Relaxed structures from a DFT study of a Si vacancy near the interface of HfO2 on Si(001)

They can include metastable forms and reference structures, such as a clean host or a free molecule. Learned potentials proposed many of the starting structures, and made any amorphous part.

A periodic cell (H4Hf39O90Si103), relaxed in r2SCAN:
236
Lattice="10.8885 0 0 0 10.8885 0 -0.3885 -0.5417 31.6355" pbc="T T T"
O 1.267 9.309 0.151
O 1.15 4.114 0.268
Si 7.598 8.358 0.382
Si 0.126 10.468 0.393
Si 5.317 10.686 0.416
Si 2.381 3.058 0.527
Si 10.844 5.172 0.648
Si 7.397 3.16 0.73
Si 5.788 4.96 0.717
Si 2.344 8.194 0.68
Si 1.202 1.296 1.664
Si 9.281 9.464 1.678
Si 6.485 1.315 1.83
Si 9.26 4.01 1.906
Si 3.932 4.095 1.921
Si 6.649 6.776 1.893
Si 3.877 9.481 1.866
Si 1.101 6.724 1.973
Si 7.96 -0.044 3.098
Si 10.677 2.578 3.125
Si 2.498 -0.008 3.165
Si 5.226 8.101 3.219
Si 10.574 8.131 3.188
Si 5.163 2.637 3.271
Si 2.54 5.417 3.274
Si 8 5.445 3.285
Si 9.3 1.282 4.525
Si 1.133 3.987 4.518
Si 1.099 9.501 4.509
Si 6.606 9.495 4.516
Si 3.812 1.297 4.612
Si 6.572 4.04 4.564
Si 3.858 6.784 4.621
Si 9.326 6.783 4.641
Si 5.221 -0.063 5.899
Si 10.635 -0.064 5.913
Si 2.457 2.666 5.946
Si 7.943 2.66 5.893
Si 5.209 5.389 5.949
Si 10.697 5.37 5.909
Si 2.455 8.143 5.91
Si 7.923 8.141 5.932
Si 9.304 4.027 7.25
Si 1.09 1.302 7.286
Si 6.563 1.306 7.267
Si 3.829 4.028 7.305
Si 1.134 6.742 7.288
Si 6.569 6.773 7.284
Si 3.841 9.484 7.257
Si 9.281 9.478 7.304
Si 2.474 -0.059 8.615
Si 5.202 2.657 8.647
Si 10.627 2.672 8.639
Si 7.952 5.399 8.601
Si 5.182 8.121 8.627
Si 10.636 8.088 8.642
Si 7.896 -0.057 8.651
Si 2.48 5.394 8.677
Si 3.814 1.285 9.998
Si 9.244 1.327 9.988
Si 1.095 4.017 10.022
Si 6.585 4.062 9.956
Si 9.282 6.726 10.021
Si 3.857 6.77 10.014
Si 1.131 9.449 9.973
Si 6.523 9.464 10.021
Si 10.623 -0.07 11.268
Si 7.905 2.72 11.35
Si 5.245 5.409 11.334
Si 5.142 -0.072 11.391
Si 2.464 2.644 11.366
Si 10.636 5.373 11.41
Si 2.483 8.112 11.375
Si 7.86 8.051 11.362
Si 3.871 4.054 12.645
Si 9.252 9.462 12.591
Si 1.041 1.265 12.675
Si 6.458 1.412 12.657
Si 1.172 6.713 12.739
Si 9.247 4.039 12.794
Si 6.533 6.712 12.825
Si 3.802 9.447 12.81
Si 7.882 0.021 13.819
Si 10.606 8.092 13.944
Si 2.366 -0.05 14.102
Si 10.684 2.679 14.088
Si 5.132 2.757 14.128
Si 2.6 5.337 14.107
Si 7.877 5.331 14.241
Si 5.123 8.033 14.203
Si 6.553 9.61 15.183
Si 9.197 1.285 15.269
Si 3.403 1.683 15.355
Si 1.476 3.716 15.42
Si 9.447 6.663 15.404
Si 1.065 9.336 15.412
Si 6.467 3.984 15.688
Si 3.895 6.58 15.726
Si 8.096 8.332 16.412
Si 10.316 10.577 16.518
O 4.105 0.876 16.646
Si 0.421 5.631 16.639
Si 1.945 7.506 16.633
Si 7.661 2.266 16.769
Si 5.497 0.005 16.881
O 9.152 9.49 17.184
O 6.984 7.661 17.334
O 6.652 1.072 17.369
Si 5.072 5.058 17.371
H 8.382 2.833 17.937
O 10.618 0.414 17.978
O 4.121 3.965 18.119
H 2.04 7.904 18.061
O 5.109 9.817 18.052
O 0.021 5.33 18.17
O 5.866 5.809 18.624
Hf 6.018 7.979 19.054
Hf 9.212 10.234 19.268
O 7.751 8.983 19.412
Hf 0.922 1.339 19.512
O 1.741 10.315 19.508
O 3.954 7.928 19.599
O 10.6 2.866 19.677
Hf 3.753 10.052 19.717
O 8.139 0.923 19.921
O 4.389 1.143 19.854
O 8.662 6.203 19.856
Hf 10.177 4.89 19.951
O 6.096 3.062 20.137
Hf 4.061 3.319 20.096
O 10.175 8.825 20.278
O 2.564 4.679 20.502
Hf 6.92 5.024 20.504
O 8.592 3.83 20.698
O 5.532 9.805 20.68
O 10.579 0.445 20.782
Hf 6.277 0.995 20.784
O 2.176 2.122 20.846
O 6.596 7.188 20.829
O 4.898 5.123 21.082
Hf 3.394 6.656 21.146
Hf 8.472 7.897 21.213
Hf 9.237 2.064 21.404
O 0.403 5.3 21.535
Hf 0.915 9.57 21.492
O 1.569 7.67 21.586
O 2.971 10.16 21.63
O 7.732 9.885 21.884
O 7.374 1.986 22.223
O 4.065 2.939 22.262
Hf 1.766 3.856 22.252
O 9.181 6.349 22.433
O 4.456 7.736 22.351
O -0.14 2.837 22.508
O 6.957 4.939 22.546
O 5.316 0.54 22.656
Hf 5.788 9.127 22.749
Hf 3.298 0.915 22.752
O 10.213 8.727 22.808
O 3.093 5.485 22.95
Hf 0.205 6.763 23.012
Hf 5.053 4.538 23.236
O 1.072 -0.27 23.289
O 7.493 7.989 23.296
O 9.282 0.806 23.394
O 2.072 2.264 23.612
Hf 8.687 9.788 23.734
Hf 7.886 6.027 24.045
Hf 0.259 1.505 24.079
Hf 6.842 1.52 24.128
O 0.92 5.06 24.063
O 1.675 7.755 24.345
O 6.751 10.385 24.406
O 3.355 -0.202 24.48
O 6.005 3.264 24.455
O 5.773 6.02 24.529
O 5.032 8.63 24.762
O 9.988 6.677 24.851
Hf 2.67 6.029 24.963
O 3.697 4.264 25.097
O 8.603 4.435 25.235
Hf 1.695 9.606 25.262
O 0.311 2.888 25.53
O 5.198 1.34 25.623
O 8.906 9.634 25.722
O 0.784 0.44 25.793
O 8.057 1.532 25.787
Hf -0.309 4.829 25.779
O 7.708 7.054 25.875
Hf 4.816 10.291 25.912
Hf 5.73 7.284 26.101
Hf 4.456 3.024 26.399
O 3.715 6.877 26.493
O 1.47 5.697 26.565
Hf 9.465 7.79 26.588
O 0.393 8.751 26.721
O 3.086 9.53 26.782
Hf 7.865 3.305 26.876
O 6.005 4.206 26.918
O 6.272 9.221 27.064
Hf 8.059 -0.128 27.336
O 2.575 2.708 27.337
Hf 0.539 1.851 27.358
O 9.846 3.409 27.364
O 9.956 6.016 27.526
O 9.871 0.524 27.864
O 4.545 0.327 27.958
O 7.145 1.705 28.039
Hf 2.421 6.706 28.143
O 6.166 6.745 28.115
O 8.955 8.922 28.227
O 1.479 0.25 28.559
O 3.748 5.297 28.656
Hf -0.028 9.749 28.7
O 4.79 2.958 28.782
O 7.886 4.331 28.758
Hf 3.154 9.963 28.823
Hf 5.92 4.906 28.898
Hf 10.176 4.651 29.03
O 1.666 8.494 29.008
O 0.602 3.001 29.089
O 6.969 -0.448 29.218
Hf 2.58 3.635 29.151
O 1.28 5.393 29.2
O 4.357 8.397 29.195
Hf 6.348 8.485 29.188
Hf 5.685 1.174 29.295
O 7.457 7.336 30.49
O 10.211 10.271 30.511
O 4.404 -0.068 30.621
O 2.792 2.438 30.747
O 5.35 4.865 30.799
H 7.22 2.282 30.881
O 9.786 5.141 30.909
H 2.614 6.973 31.165
O 6.042 8.991 31.567

A periodic cell (H4Hf39O90Si103), relaxed in r2SCAN:
236
Lattice="10.8885 0 0 0 10.8885 0 -0.3885 -0.5417 31.6355" pbc="T T T"
O 1.278 9.322 0.145
O 1.162 4.133 0.253
Si 7.619 8.372 0.392
Si 0.132 10.474 0.399
Si 5.335 10.701 0.406
Si 2.38 3.065 0.532
Si 10.842 5.178 0.631
Si 7.401 3.166 0.732
Si 5.791 4.966 0.723
Si 2.351 8.203 0.679
Si 1.206 1.305 1.671
Si 9.293 9.475 1.695
Si 6.492 1.323 1.836
Si 9.269 4.018 1.902
Si 3.934 4.099 1.926
Si 6.656 6.788 1.893
Si 3.891 9.494 1.856
Si 1.1 6.733 1.964
Si 7.967 -0.033 3.11
Si 10.683 2.592 3.131
Si 2.514 0.003 3.168
Si 5.236 8.117 3.217
Si 10.585 8.137 3.198
Si 5.171 2.644 3.28
Si 2.54 5.429 3.272
Si 8.012 5.455 3.283
Si 9.309 1.295 4.531
Si 1.139 4.002 4.527
Si 1.113 9.51 4.513
Si 6.613 9.503 4.527
Si 3.824 1.304 4.631
Si 6.586 4.051 4.564
Si 3.866 6.798 4.616
Si 9.333 6.79 4.652
Si 5.236 -0.059 5.924
Si 10.648 -0.05 5.914
Si 7.954 2.673 5.9
Si 5.223 5.406 5.941
Si 10.703 5.382 5.929
Si 7.929 8.15 5.944
Si 2.467 8.155 5.917
Si 2.464 2.682 5.955
Si 1.097 1.315 7.294
Si 6.586 1.32 7.285
Si 9.31 4.032 7.269
Si 3.848 4.052 7.299
Si 1.15 6.759 7.302
Si 6.574 6.78 7.299
Si 3.847 9.486 7.28
Si 9.293 9.493 7.306
Si 2.484 -0.037 8.627
Si 5.21 2.678 8.644
Si 7.951 5.402 8.617
Si 10.653 8.119 8.649
Si 7.928 -0.043 8.673
Si 10.637 2.677 8.661
Si 2.507 5.41 8.684
Si 5.182 8.115 8.657
Si 3.822 1.32 10.003
Si 9.274 1.329 10.04
Si 1.142 4.013 10.016
Si 6.578 4.064 9.979
Si 9.305 6.737 10.003
Si 1.136 9.49 9.995
Si 6.524 9.488 10.019
Si 3.857 6.77 10.072
Si 7.874 8.065 11.323
Si 5.156 -0.021 11.389
Si 10.688 -0.024 11.357
Si 2.483 2.652 11.41
Si 7.887 2.709 11.371
Si 5.217 5.358 11.396
Si 10.7 5.392 11.361
Si 2.481 8.167 11.404
Si 9.257 9.464 12.567
Si 6.418 1.436 12.735
Si 9.336 4.021 12.692
Si 1.192 6.731 12.743
Si 1.133 1.299 12.82
Si 3.872 3.984 12.778
Si 6.55 6.72 12.77
Si 3.785 9.562 12.818
Si 7.889 0.013 13.801
Si 10.575 8.084 13.926
Si -0.169 2.759 14.127
Si 2.572 5.346 14.147
Si 7.97 5.314 14.067
Si 5.14 8.123 14.075
Si 2.461 0.016 14.339
Si 4.982 2.59 14.347
Si 9.255 1.245 15.214
Si 6.52 9.641 15.174
Si 6.696 3.827 15.405
Si 9.383 6.679 15.382
Si 1.048 9.316 15.369
Si 1.387 3.869 15.549
Si 3.885 6.801 15.598
Si 3.424 1.314 16.192
Si 7.994 8.306 16.374
Si 10.292 10.507 16.457
Si 0.351 5.726 16.616
Si 1.92 7.561 16.637
Si 7.729 2.181 16.699
O 6.256 4.818 16.664
Si 5.408 0.063 16.832
O 9.088 9.429 17.147
Si 5.634 6.195 17.151
O 6.626 1.084 17.306
O 6.785 7.491 17.285
O 2.565 1.457 17.675
O 10.595 0.356 17.916
H 8.404 2.819 17.857
H 2.087 7.993 18.047
O 5.081 9.892 18.091
O -0.067 5.446 18.161
O 5.475 6.133 18.774
Hf 1.124 1.405 19.206
Hf 9.293 10.245 19.218
Hf 5.915 8.144 19.272
O 7.73 9.013 19.375
O 1.677 10.297 19.511
O -0.183 2.88 19.661
O 6.031 3.44 19.694
O 3.814 8.049 19.697
Hf 3.66 10.146 19.692
O 8.152 0.895 19.84
O 8.573 6.23 19.842
Hf 10.132 4.883 19.893
O 4.617 1.101 20.053
O 10.166 8.774 20.229
Hf 4.202 3.225 20.37
O 2.663 4.583 20.414
Hf 6.89 5.062 20.526
O 8.563 3.805 20.624
O 10.574 0.436 20.658
O 5.437 9.637 20.728
O 2.242 2.046 20.823
Hf 6.435 0.571 20.879
O 6.562 7.277 20.972
Hf 3.327 6.622 21.139
Hf 8.51 7.899 21.199
Hf 9.272 2.036 21.288
O 4.913 5.122 21.255
O 0.429 5.307 21.439
Hf 0.87 9.625 21.442
O 1.54 7.683 21.587
O 2.937 10.165 21.616
O 7.638 9.914 21.877
O 7.332 1.916 22.12
Hf 1.678 3.805 22.147
O 4.273 2.812 22.329
O 9.192 6.336 22.389
O 4.347 7.646 22.425
O -0.173 2.83 22.478
O 7.01 4.9 22.568
O 5.337 0.345 22.736
O 10.15 8.728 22.747
Hf 3.323 0.849 22.774
Hf 5.742 8.953 22.817
O 3.026 5.37 22.922
Hf 0.207 6.768 22.978
O 1.045 -0.292 23.281
O 9.267 0.796 23.341
Hf 5.101 4.536 23.321
O 7.535 8.003 23.331
O 2.073 2.259 23.534
Hf 8.67 9.792 23.76
Hf 0.257 1.486 24.04
O 0.862 5.043 24.018
Hf 7.915 6.029 24.039
Hf 6.831 1.502 24.074
O 1.658 7.723 24.34
O 3.321 -0.254 24.491
O 6.173 3.292 24.5
O 5.791 6.05 24.517
O 6.79 10.378 24.531
O 9.973 6.684 24.824
O 5.032 8.613 24.777
Hf 2.641 5.978 24.926
O 3.743 4.237 25.104
O 8.613 4.444 25.203
Hf 1.679 9.572 25.278
O 5.12 1.369 25.526
O 0.325 2.864 25.502
O 8.075 1.522 25.731
Hf 10.569 4.796 25.749
O 8.992 9.618 25.706
O 0.757 0.413 25.77
O 7.699 7.036 25.893
Hf 4.829 10.304 25.899
Hf 5.722 7.267 26.147
Hf 4.417 2.991 26.46
O 1.456 5.645 26.526
O 3.692 6.838 26.459
Hf 9.469 7.758 26.59
O 0.417 8.69 26.75
Hf 7.81 3.301 26.785
O 3.102 9.503 26.777
O 5.956 4.225 26.917
O 6.269 9.206 27.061
Hf 8.05 -0.131 27.279
Hf 0.505 1.827 27.338
O 2.538 2.703 27.346
O 9.799 3.367 27.315
O 9.946 5.979 27.498
O 4.534 0.35 27.917
O 9.85 0.499 27.856
O 7.089 1.696 27.944
Hf 2.37 6.677 28.108
O 6.155 6.744 28.142
O 8.937 8.902 28.211
O 1.463 0.23 28.534
O 7.864 4.31 28.717
O 3.707 5.295 28.661
Hf -0.037 9.732 28.709
O 4.767 2.956 28.774
Hf 3.16 9.947 28.806
Hf 5.902 4.896 28.898
Hf 10.104 4.606 29.002
O 1.685 8.479 29.01
O 0.55 2.978 29.071
O 6.986 -0.423 29.186
Hf 2.522 3.635 29.162
O 1.229 5.374 29.163
O 4.41 8.448 29.213
Hf 6.396 8.5 29.202
Hf 5.683 1.173 29.274
O 7.495 7.349 30.502
O 10.209 10.264 30.512
O 4.429 -0.041 30.609
O 2.771 2.433 30.739
O 5.351 4.86 30.799
H 7.202 2.287 30.876
O 9.771 5.115 30.885
H 2.616 6.978 31.162
O 6.073 9.014 31.553

A periodic cell (H4Hf39O90Si103, charge +2), relaxed in r2SCAN:
236
Lattice="10.8885 0 0 0 10.8885 0 -0.3885 -0.5417 31.6355" pbc="T T T"
O 1.288 9.318 0.138
O 1.197 4.129 0.224
Si 7.628 8.341 0.377
Si 0.14 10.465 0.414
Si 5.338 10.671 0.42
Si 2.401 3.044 0.511
Si 10.874 5.162 0.637
Si 7.421 3.152 0.704
Si 5.802 4.944 0.727
Si 2.361 8.191 0.654
Si 1.231 1.29 1.656
Si 9.306 9.446 1.677
Si 6.523 1.302 1.807
Si 3.904 9.46 1.849
Si 9.297 3.987 1.88
Si 3.954 4.07 1.911
Si 6.682 6.761 1.881
Si 1.133 6.715 1.952
Si 2.538 -0.016 3.143
Si 10.713 2.569 3.108
Si 7.992 10.834 3.082
Si 5.202 2.62 3.249
Si 5.264 8.091 3.197
Si 10.611 8.116 3.172
Si 2.573 5.408 3.251
Si 8.047 5.43 3.255
Si 9.342 1.268 4.499
Si 1.174 3.977 4.493
Si 6.62 4.026 4.525
Si 1.142 9.489 4.478
Si 6.644 9.482 4.493
Si 3.857 1.281 4.589
Si 3.902 6.771 4.589
Si 9.369 6.764 4.617
Si 5.266 -0.075 5.873
Si 10.684 -0.074 5.878
Si 2.506 2.656 5.913
Si 7.992 2.651 5.855
Si 5.266 5.38 5.901
Si 10.744 5.358 5.883
Si 2.503 8.135 5.872
Si 7.967 8.127 5.899
Si 1.142 1.288 7.247
Si 6.619 1.297 7.225
Si 3.894 4.024 7.249
Si 9.354 4.01 7.213
Si 1.19 6.734 7.246
Si 6.621 6.754 7.25
Si 3.887 9.471 7.224
Si 9.335 9.463 7.258
Si 2.524 -0.069 8.578
Si 7.959 -0.068 8.598
Si 5.264 2.658 8.59
Si 10.684 2.658 8.597
Si 2.553 5.388 8.616
Si 8.011 5.384 8.563
Si 5.233 8.107 8.582
Si 10.694 8.082 8.593
Si 3.877 1.294 9.928
Si 9.31 1.302 9.941
Si 1.183 4.004 9.946
Si 6.648 4.044 9.916
Si 1.177 9.441 9.936
Si 9.358 6.711 9.965
Si 3.908 6.763 9.972
Si 6.586 9.452 9.954
Si 10.681 -0.08 11.245
Si 5.212 -0.058 11.298
Si 2.528 2.634 11.307
Si 7.98 2.693 11.298
Si -0.13 5.371 11.325
Si 5.301 5.398 11.277
Si 7.934 8.044 11.285
Si 2.531 8.109 11.335
Si 1.123 1.258 12.635
Si 6.535 1.374 12.603
Si 3.929 4.043 12.585
Si 9.304 9.434 12.553
Si 9.404 4.003 12.664
Si 1.241 6.707 12.724
Si 6.611 6.711 12.73
Si 3.851 9.503 12.703
Si 7.939 -0.021 13.797
Si 10.651 8.081 13.928
Si 5.182 2.72 14.041
Si 8.044 5.307 14.038
Si 5.197 8.115 14.034
Si 2.431 -0.051 14.083
Si -0.107 2.668 14.052
Si 2.689 5.321 14.08
Si 9.317 1.21 15.2
Si 6.565 9.614 15.185
Si 3.473 1.682 15.337
Si 1.549 3.726 15.418
Si 6.782 3.828 15.389
Si 9.479 6.633 15.37
Si 1.119 9.325 15.393
Si 3.966 6.776 15.553
Si 8.056 8.259 16.387
Si 10.342 10.502 16.502
O 6.277 4.779 16.649
Si 0.465 5.64 16.648
Si 2.011 7.518 16.606
O 4.169 0.937 16.678
Si 7.802 2.166 16.682
Si 5.529 0.015 16.904
Si 5.682 6.172 17.137
O 9.135 9.407 17.165
O 6.75 1.029 17.322
O 6.839 7.455 17.285
H 8.457 2.83 17.836
O 10.588 0.385 17.963
H 2.188 7.916 18.024
O 5.108 9.872 18.118
O 0.007 5.377 18.177
O 5.467 6.118 18.751
Hf 9.2 10.257 19.223
Hf 5.889 8.117 19.284
O 7.69 9.022 19.36
Hf 0.868 1.397 19.53
O 1.691 10.372 19.481
O 10.556 2.927 19.693
O 3.804 8.036 19.715
Hf 3.651 10.122 19.745
O 6.02 3.433 19.79
O 8.559 6.265 19.838
O 8.129 0.93 19.92
Hf 10.093 4.944 19.937
O 4.554 1.115 20.021
O 10.126 8.853 20.257
Hf 4.176 3.252 20.45
O 2.631 4.597 20.476
Hf 6.865 5.085 20.589
O 8.537 3.879 20.746
O 10.53 0.479 20.775
O 5.428 9.645 20.751
Hf 6.369 0.602 20.918
O 2.183 2.086 20.863
O 6.547 7.269 20.974
Hf 3.313 6.638 21.198
Hf 8.472 7.937 21.244
O 4.883 5.148 21.292
Hf 9.152 2.096 21.416
O 0.394 5.337 21.474
Hf 0.849 9.597 21.509
O 1.51 7.692 21.616
O 2.901 10.164 21.636
O 7.62 9.939 21.88
O 7.239 1.947 22.19
Hf 1.652 3.863 22.239
O 4.216 2.828 22.385
O 9.152 6.369 22.403
O -0.208 2.861 22.509
O 4.333 7.685 22.454
O 6.967 4.912 22.627
O 5.265 0.353 22.747
O 10.142 8.759 22.776
Hf 3.248 0.833 22.855
Hf 5.715 9.005 22.885
O 3 5.417 22.969
Hf 0.166 6.783 23.03
O 1.042 -0.236 23.278
O 7.515 8.032 23.338
O 9.228 0.838 23.365
Hf 5.056 4.569 23.381
O 2.033 2.287 23.577
Hf 8.639 9.826 23.798
O 0.835 5.061 24.045
Hf 0.215 1.519 24.085
Hf 7.886 6.05 24.083
Hf 6.761 1.517 24.158
O 1.615 7.757 24.363
O 3.28 -0.244 24.547
O 6.761 10.379 24.497
O 6.069 3.304 24.568
O 5.768 6.082 24.551
O 4.995 8.643 24.823
O 9.94 6.702 24.851
Hf 2.612 6.027 24.989
O 3.702 4.288 25.145
O 8.582 4.459 25.237
Hf 1.633 9.581 25.35
O 0.304 2.893 25.534
O 5.091 1.354 25.584
O 8.955 9.648 25.736
O 0.709 0.429 25.787
O 8.026 1.537 25.765
Hf 10.543 4.822 25.795
O 7.675 7.074 25.908
Hf 4.763 10.307 25.991
Hf 5.702 7.292 26.188
Hf 4.425 3.032 26.477
O 3.669 6.884 26.495
O 1.426 5.695 26.567
Hf 9.433 7.783 26.636
O 0.378 8.711 26.781
O 3.043 9.528 26.835
Hf 7.807 3.323 26.856
O 5.964 4.264 26.941
O 6.24 9.23 27.09
Hf 8.03 -0.109 27.343
O 9.797 3.399 27.348
Hf 0.5 1.851 27.377
O 2.535 2.727 27.357
O 9.913 6.005 27.527
O 9.828 0.535 27.889
O 4.502 0.348 27.98
O 7.07 1.714 27.991
Hf 2.385 6.722 28.175
O 6.147 6.769 28.161
O 8.911 8.935 28.241
O 1.44 0.257 28.557
O 3.711 5.312 28.674
Hf -0.061 9.761 28.744
O 4.764 2.974 28.767
O 7.859 4.325 28.755
Hf 5.899 4.923 28.928
Hf 3.126 9.974 28.897
Hf 10.117 4.638 29.039
O 0.553 3.004 29.092
O 1.644 8.513 29.051
O 6.952 -0.409 29.222
Hf 2.529 3.653 29.175
O 1.231 5.403 29.189
O 4.341 8.412 29.193
Hf 6.343 8.513 29.241
Hf 5.66 1.196 29.323
O 7.477 7.328 30.477
O 10.193 10.281 30.539
O 4.399 -0.079 30.625
O 2.796 2.406 30.716
H 7.214 2.285 30.843
O 5.323 4.858 30.811
O 9.779 5.134 30.913
H 2.622 6.979 31.126
O 6.063 8.979 31.535

A periodic cell (H4Hf39O90Si103), relaxed in r2SCAN:
236
Lattice="10.8885 0 0 0 10.8885 0 -0.3885 -0.5417 31.6355" pbc="T T T"
O 6.473 9.585 0.092
O 1.327 9.365 0.178
O 1.128 4.135 0.33
Si 7.626 8.413 0.418
Si 0.147 10.491 0.368
Si 5.341 10.729 0.455
Si 2.368 3.088 0.557
Si 10.833 5.218 0.643
Si 7.425 3.225 0.734
Si 5.822 5.041 0.706
Si 2.387 8.237 0.702
Si 1.192 1.333 1.677
Si 9.315 9.519 1.7
Si 6.5 1.392 1.847
Si 9.259 4.078 1.939
Si 3.95 4.164 1.905
Si 6.674 6.831 1.932
Si 3.894 9.538 1.904
Si 1.106 6.778 1.969
Si 7.983 0.027 3.104
Si 10.688 2.639 3.138
Si 2.502 0.049 3.183
Si 5.249 8.162 3.246
Si 10.6 8.191 3.204
Si 5.179 2.718 3.275
Si 2.559 5.48 3.267
Si 8.015 5.507 3.325
Si 9.303 1.359 4.538
Si 1.146 4.062 4.516
Si 1.107 9.569 4.529
Si 6.622 9.575 4.525
Si 3.819 1.38 4.611
Si 6.572 4.115 4.586
Si 3.861 6.856 4.628
Si 9.336 6.863 4.661
Si 5.232 0.019 5.908
Si 10.642 0.012 5.928
Si 7.949 2.735 5.912
Si 10.714 5.442 5.922
Si 2.467 8.217 5.929
Si 2.469 2.746 5.955
Si 5.214 5.469 5.964
Si 7.934 8.225 5.953
Si 1.091 1.394 7.286
Si 6.563 1.395 7.28
Si 3.828 4.119 7.311
Si 9.303 4.116 7.256
Si 1.135 6.831 7.299
Si 6.563 6.866 7.293
Si 3.842 9.575 7.263
Si 9.281 9.572 7.32
Si 2.475 0.032 8.628
Si 7.954 5.494 8.611
Si 5.181 8.216 8.646
Si 7.903 0.04 8.678
Si 5.2 2.749 8.662
Si 10.632 2.758 8.653
Si 2.484 5.479 8.695
Si 10.641 8.18 8.663
Si 3.795 1.397 10.003
Si 9.253 1.427 10.01
Si 1.088 4.114 10.026
Si 6.574 4.167 9.954
Si 9.273 6.831 10.029
Si 3.836 6.876 10.025
Si 1.118 9.563 9.985
Si 6.511 9.576 10.029
Si 10.634 0.039 11.328
Si 5.238 5.509 11.349
Si 5.127 0.038 11.404
Si 2.442 2.74 11.395
Si 7.907 2.832 11.363
Si 10.636 5.473 11.418
Si 2.459 8.217 11.403
Si 7.862 8.175 11.371
Si 6.443 1.539 12.645
Si 3.851 4.158 12.637
Si 9.247 9.568 12.628
Si 1.054 1.366 12.747
Si 9.266 4.136 12.797
Si 1.144 6.817 12.759
Si 6.53 6.84 12.806
Si 3.761 9.58 12.811
Si 7.856 0.143 13.85
Si 10.578 8.187 14.015
Si 5.083 2.83 14.131
Si 2.588 5.439 14.117
Si 2.41 0.082 14.205
Si 10.674 2.785 14.158
Si 7.9 5.475 14.214
Si 5.115 8.174 14.18
Si 6.426 9.818 15.187
Si 9.13 1.426 15.322
Si 1.038 9.459 15.439
Si 3.482 1.761 15.54
Si 1.478 3.845 15.466
Si 6.465 4.141 15.548
Si 9.371 6.8 15.494
Si 3.881 6.741 15.663
Si 7.922 8.506 16.453
Si 10.23 -0.225 16.59
Si 5.147 0.373 16.711
Si 0.39 5.7 16.707
Si 1.908 7.598 16.683
Si 7.526 2.43 16.81
O 9.042 9.593 17.164
O 6.366 1.353 17.275
O 6.681 7.962 17.289
Si 5.181 5.217 17.357
O 4.559 10.306 17.859
O 10.569 0.411 18.043
H 8.2 2.976 18.009
O 4.197 4.145 17.977
H 2.07 7.995 18.098
O 0.007 5.292 18.199
O 2.588 2.132 18.498
O 6.049 5.86 18.574
Hf 6.07 7.976 19.233
Hf 1.103 1.356 19.422
O 7.877 8.818 19.392
Hf 9.258 10.208 19.388
O 3.975 7.9 19.535
O 1.676 10.221 19.535
Hf 3.677 9.999 19.718
O 8.084 0.88 19.843
O 10.61 2.761 19.786
Hf 3.862 3.137 19.813
O 8.656 6.081 19.843
O 5.981 2.982 20.002
Hf 10.175 4.764 19.989
O 10.256 8.663 20.212
O 4.274 1.033 20.259
O 2.533 4.496 20.462
Hf 6.905 4.92 20.485
O 5.617 9.724 20.492
O 8.555 3.707 20.652
Hf 6.27 1.029 20.763
O 10.472 0.279 20.85
O 6.659 7.12 20.914
O 4.903 5.147 21.025
Hf 3.392 6.593 21.122
O 1.989 1.864 21.159
Hf 8.604 7.766 21.202
Hf 9.304 1.957 21.405
O 0.445 5.168 21.536
Hf 0.883 9.499 21.474
O 1.563 7.569 21.554
O 2.918 10.039 21.667
O 7.859 9.746 21.812
O 7.387 1.94 22.186
O 4.001 2.936 22.163
Hf 1.796 3.704 22.271
O 4.462 7.73 22.261
O 9.216 6.156 22.413
O 6.957 4.811 22.52
O 5.383 0.414 22.631
Hf 3.364 0.9 22.581
O -0.15 2.764 22.601
O 10.184 8.523 22.716
Hf 5.893 9.026 22.67
O 3.081 5.473 22.893
Hf 0.245 6.633 22.977
Hf 5.02 4.48 23.124
O 7.561 7.881 23.301
O 9.233 0.78 23.449
O 0.882 10.406 23.398
O 2.148 2.096 23.704
Hf 8.782 9.704 23.693
Hf 7.903 5.916 24.013
Hf 0.296 1.405 24.105
Hf 6.925 1.398 24.095
O 0.949 4.946 24.073
O 1.669 7.661 24.328
O 6.865 10.272 24.3
O 3.343 -0.314 24.43
O 5.864 3.091 24.353
O 5.793 5.901 24.502
O 5.111 8.537 24.684
O 10.004 6.561 24.832
O 3.672 4.203 24.947
Hf 2.67 5.966 24.929
O 8.589 4.319 25.247
Hf 1.704 9.538 25.205
O 5.325 1.162 25.604
O 0.337 2.793 25.563
O 8.965 9.539 25.693
O 0.846 0.361 25.843
O 8.068 1.443 25.817
Hf -0.307 4.725 25.763
Hf 4.797 10.169 25.833
O 7.731 6.933 25.866
Hf 5.76 7.188 26.048
Hf 4.471 2.902 26.125
O 1.486 5.596 26.547
O 3.737 6.788 26.463
Hf 9.487 7.699 26.551
O 0.424 8.643 26.74
O 3.119 9.425 26.775
Hf 7.876 3.208 26.918
O 5.928 3.978 26.938
O 6.302 9.137 27.01
Hf 8.077 -0.205 27.314
O 2.704 2.624 27.314
Hf 0.573 1.756 27.372
O 9.858 3.311 27.396
O 9.991 5.921 27.517
O 4.555 0.29 27.942
O 9.906 0.424 27.851
O 7.207 1.621 28.087
Hf 2.409 6.611 28.095
O 6.175 6.635 28.07
O 8.971 8.816 28.205
O 1.508 0.158 28.581
O 3.765 5.232 28.648
O 7.869 4.273 28.749
Hf 0.005 9.646 28.664
Hf 3.197 9.878 28.777
Hf 5.897 4.805 28.906
Hf 10.236 4.578 29.016
O 1.72 8.395 29.008
O 0.676 2.931 29.074
O 4.857 2.908 29.131
Hf 2.669 3.54 29.125
Hf 6.432 8.392 29.098
O 1.313 5.315 29.206
O 7.009 10.338 29.2
Hf 5.703 1.084 29.286
O 4.468 8.402 29.253
O 7.499 7.389 30.543
O 10.217 10.217 30.486
O 4.442 -0.062 30.661
O 2.752 2.408 30.793
O 5.416 5.046 30.829
H 7.339 2.328 30.925
O 9.79 5.126 30.885
H 2.674 7.004 31.209
